Relaxed point defects in MgAlInTe4 (I-4)

Each is one defect in a periodic cell, named by the atoms that it adds and removes. Nearby atoms may have rearranged, and its site needn't be the most stable one. Unless it was free, the lattice is the bulk crystal's, which may come from another functional.

One Mg vacancy (Al16In16Mg15Te64, charge -2), relaxed in r2SCAN+rVV10:
111
Lattice="0 -12.3959 -12.2138 -12.3959 0 -12.2138 12.3959 0 -12.2138" pbc="T T T"
Te -1.589 -11.046 -32.158
Te -4.866 -10.768 -28.959
Te 1.32 -10.776 -28.958
Te -1.336 -7.823 -28.953
In 3.1 -12.393 -27.507
In -3.092 -6.198 -27.471
Te -7.693 -10.634 -26.029
Te -1.492 -10.636 -26.014
Te 4.708 -10.64 -26.004
Te -4.715 -7.975 -26.015
Te 1.478 -7.96 -26.025
Te -1.515 -4.43 -25.998
Mg -6.227 -12.385 -24.429
Al -9.305 -9.356 -24.37
Al -3.107 -9.303 -24.419
Al 3.093 -9.286 -24.433
Mg -6.198 -6.2 -24.423
Mg 0.008 -6.169 -24.429
Al -3.09 -3.039 -24.373
Te -10.702 -11.008 -22.999
Te -1.692 -1.388 -22.999
Te 7.987 -10.908 -22.859
Te -4.423 -10.931 -22.827
Te 1.774 -10.92 -22.838
Te -7.965 -7.663 -22.833
Te -1.773 -7.671 -22.842
Te 4.409 -7.663 -22.837
Te -4.433 -4.73 -22.838
Te 1.772 -4.716 -22.827
In -12.307 -9.361 -21.501
In -0.089 -3.038 -21.504
In -6.214 -9.3 -21.383
In -0.003 -9.297 -21.374
In 6.204 -9.31 -21.42
In -6.183 -3.099 -21.381
Te -7.82 -11.084 -19.923
Te -1.602 -11.059 -19.888
Te 4.591 -11.046 -19.901
Te -4.586 -7.55 -19.894
Te -10.799 -7.538 -19.915
Te 1.613 -7.543 -19.892
Te 7.799 -7.538 -19.915
Te -1.6 -4.858 -19.917
Te 4.596 -4.858 -19.914
Te -7.81 -4.849 -19.894
Te 1.586 -1.352 -19.944
Te -4.576 -1.313 -19.926
Mg 9.316 -9.31 -18.356
Mg 3.078 -3.087 -18.357
Al 0 0.001 -18.364
Al -6.188 -12.382 -18.317
Mg -9.302 -9.297 -18.349
Mg -3.096 -9.303 -18.286
Mg 3.086 -9.317 -18.29
Al -12.382 -6.2 -18.318
Al -6.197 -6.198 -18.316
Al -0.014 -6.194 -18.319
Al 6.198 -6.198 -18.323
Mg -9.301 -3.095 -18.287
Mg -3.097 -3.101 -18.35
Mg 9.307 -3.08 -18.288
Al -6.207 -0.014 -18.317
Te -4.869 -10.781 -16.712
Te 1.34 -10.791 -16.695
Te -7.533 -7.825 -16.735
Te -1.296 -7.839 -16.707
Te 4.873 -7.816 -16.729
Te -11.103 -4.554 -16.702
Te -4.866 -4.57 -16.732
Te 1.334 -4.574 -16.737
Te 7.52 -4.582 -16.725
Te -7.53 -1.613 -16.716
Te -1.323 -1.619 -16.749
Te 4.865 -1.629 -16.749
In -9.301 -6.181 -15.283
In -3.096 -6.215 -15.282
In 3.089 -6.204 -15.257
In -3.101 -0.006 -15.292
In -3.034 -12.308 -15.159
In -9.363 -0.087 -15.158
Te -4.706 -7.957 -13.795
Te 1.514 -7.97 -13.782
Te -7.692 -4.439 -13.795
Te -1.478 -4.438 -13.81
Te 4.712 -4.426 -13.8
Te -4.708 -1.76 -13.791
Te 1.493 -1.761 -13.8
Te 7.693 -1.761 -13.816
Te -1.386 -10.749 -13.623
Te -11.011 -1.644 -13.62
Al -3.024 -9.319 -12.27
Al -9.372 -3.075 -12.27
Mg -6.199 -6.198 -12.225
Mg -0.008 -6.229 -12.214
Al -3.091 -3.109 -12.218
Al 3.108 -3.093 -12.205
Mg 0 -0.001 -12.214
Mg 6.227 -0.013 -12.214
Te -1.77 -7.682 -10.61
Te -4.412 -4.732 -10.627
Te 1.772 -4.724 -10.63
Te -7.988 -1.486 -10.642
Te -1.776 -1.475 -10.62
Te 4.422 -1.466 -10.609
In -6.205 -3.088 -9.206
In 0.003 -3.101 -9.161
Te -1.613 -4.853 -7.677
Te -4.591 -1.352 -7.687
Te 1.602 -1.337 -7.674
Al 0 0 -6.058
Te -1.343 -1.604 -4.483

Mg in place of one Al atom (Al15In16Mg17Te64, charge -1), relaxed in r2SCAN+rVV10:
112
Lattice="0 -12.3959 -12.2138 -12.3959 0 -12.2138 12.3959 0 -12.2138" pbc="T T T"
Te -1.708 -11.011 -32.195
Al -6.188 -12.39 -30.534
Mg 3.08 -9.3 -30.514
Te -4.876 -10.774 -28.935
Te 1.362 -10.671 -28.871
Te -1.319 -7.83 -28.943
In 3.1 -12.336 -27.524
In 3.097 -6.212 -27.489
Te -1.512 -10.653 -26.037
Te -7.691 -10.626 -26.01
Te 4.734 -10.626 -25.994
Te -4.71 -7.961 -26.015
Te 1.485 -7.957 -25.995
Te -1.49 -4.439 -26.019
Al -3.096 -9.313 -24.438
Al 3.11 -9.294 -24.425
Mg -0.004 -6.199 -24.429
Mg 6.197 -6.199 -24.427
Al -3.085 -3.096 -24.419
Al 3.102 -3.108 -24.427
Mg 0 0 -24.4
Te 7.97 -10.928 -22.858
Te 1.783 -4.753 -22.862
Te -10.637 -10.898 -22.82
Te -4.426 -10.924 -22.837
Te 1.771 -10.927 -22.848
Te -7.974 -7.668 -22.837
Te -1.784 -7.676 -22.842
Te 4.423 -7.667 -22.824
Te -4.424 -4.726 -22.841
Te -1.762 -1.495 -22.819
In -6.204 -9.302 -21.382
In 0.003 -9.296 -21.395
In 6.212 -9.299 -21.392
In 12.338 -9.292 -21.361
In 0.055 -3.108 -21.365
Te 1.697 -1.384 -19.983
Te -7.816 -11.057 -19.905
Te -1.61 -11.058 -19.907
Te 4.591 -11.06 -19.912
Te -10.79 -7.53 -19.918
Te -4.59 -7.532 -19.91
Te 1.608 -7.536 -19.901
Te 7.808 -7.528 -19.905
Te -7.807 -4.865 -19.908
Te -1.609 -4.869 -19.92
Te 4.585 -4.867 -19.905
Te -4.581 -1.34 -19.905
Mg -3.1 -9.291 -18.322
Mg 3.105 -9.299 -18.322
Mg 9.303 -9.308 -18.342
Al -12.388 -6.205 -18.318
Al -6.198 -6.2 -18.312
Al -0.009 -6.189 -18.319
Al 6.196 -6.197 -18.328
Mg -9.298 -3.105 -18.321
Mg -3.085 -3.101 -18.301
Mg 3.089 -3.085 -18.346
Mg 9.289 -3.097 -18.321
Mg -0.006 -0.002 -18.318
Al 6.188 -0.006 -18.32
Te -4.877 -10.769 -16.734
Te 1.322 -10.769 -16.728
Te -7.517 -7.826 -16.734
Te -1.325 -7.824 -16.727
Te 4.881 -7.827 -16.73
Te -11.073 -4.572 -16.723
Te -4.883 -4.572 -16.731
Te 1.316 -4.564 -16.728
Te 7.513 -4.57 -16.728
Te -1.369 -1.73 -16.657
Te -7.522 -1.626 -16.737
Te 4.872 -1.623 -16.724
In -3.101 -12.393 -15.276
In -3.099 -6.188 -15.276
In 3.096 -6.194 -15.293
In 9.298 -6.203 -15.291
In -3.104 -0.064 -15.308
Te -1.487 -10.639 -13.791
Te -4.714 -7.959 -13.809
Te 1.49 -7.957 -13.805
Te -7.684 -4.439 -13.809
Te -1.487 -4.445 -13.779
Te 4.707 -4.437 -13.799
Te -10.909 -1.757 -13.791
Te -4.737 -1.773 -13.777
Te 7.691 -1.769 -13.797
Te 1.51 -1.746 -13.823
Al -3.101 -9.287 -12.212
Al 3.086 -9.297 -12.204
Mg 0.003 -6.2 -12.212
Mg 6.197 -6.199 -12.217
Al -3.11 -3.103 -12.21
Al 3.095 -3.084 -12.223
Mg -6.201 0 -12.216
Mg -0.001 -0.002 -12.243
Mg 6.197 -0.003 -12.217
Te -1.785 -7.643 -10.643
Te -4.425 -4.73 -10.612
Te 1.781 -4.719 -10.629
Te -7.973 -1.468 -10.638
Te -1.775 -1.469 -10.63
Te 4.422 -1.472 -10.619
In -6.212 -3.099 -9.178
In -0.005 -3.101 -9.179
In 6.202 -3.097 -9.168
Te -1.611 -4.86 -7.687
Te -4.592 -1.337 -7.698
Te 1.609 -1.338 -7.694
Al 0 0.001 -6.105
Te -1.324 -1.627 -4.516
In 3.101 -0.003 -3.062
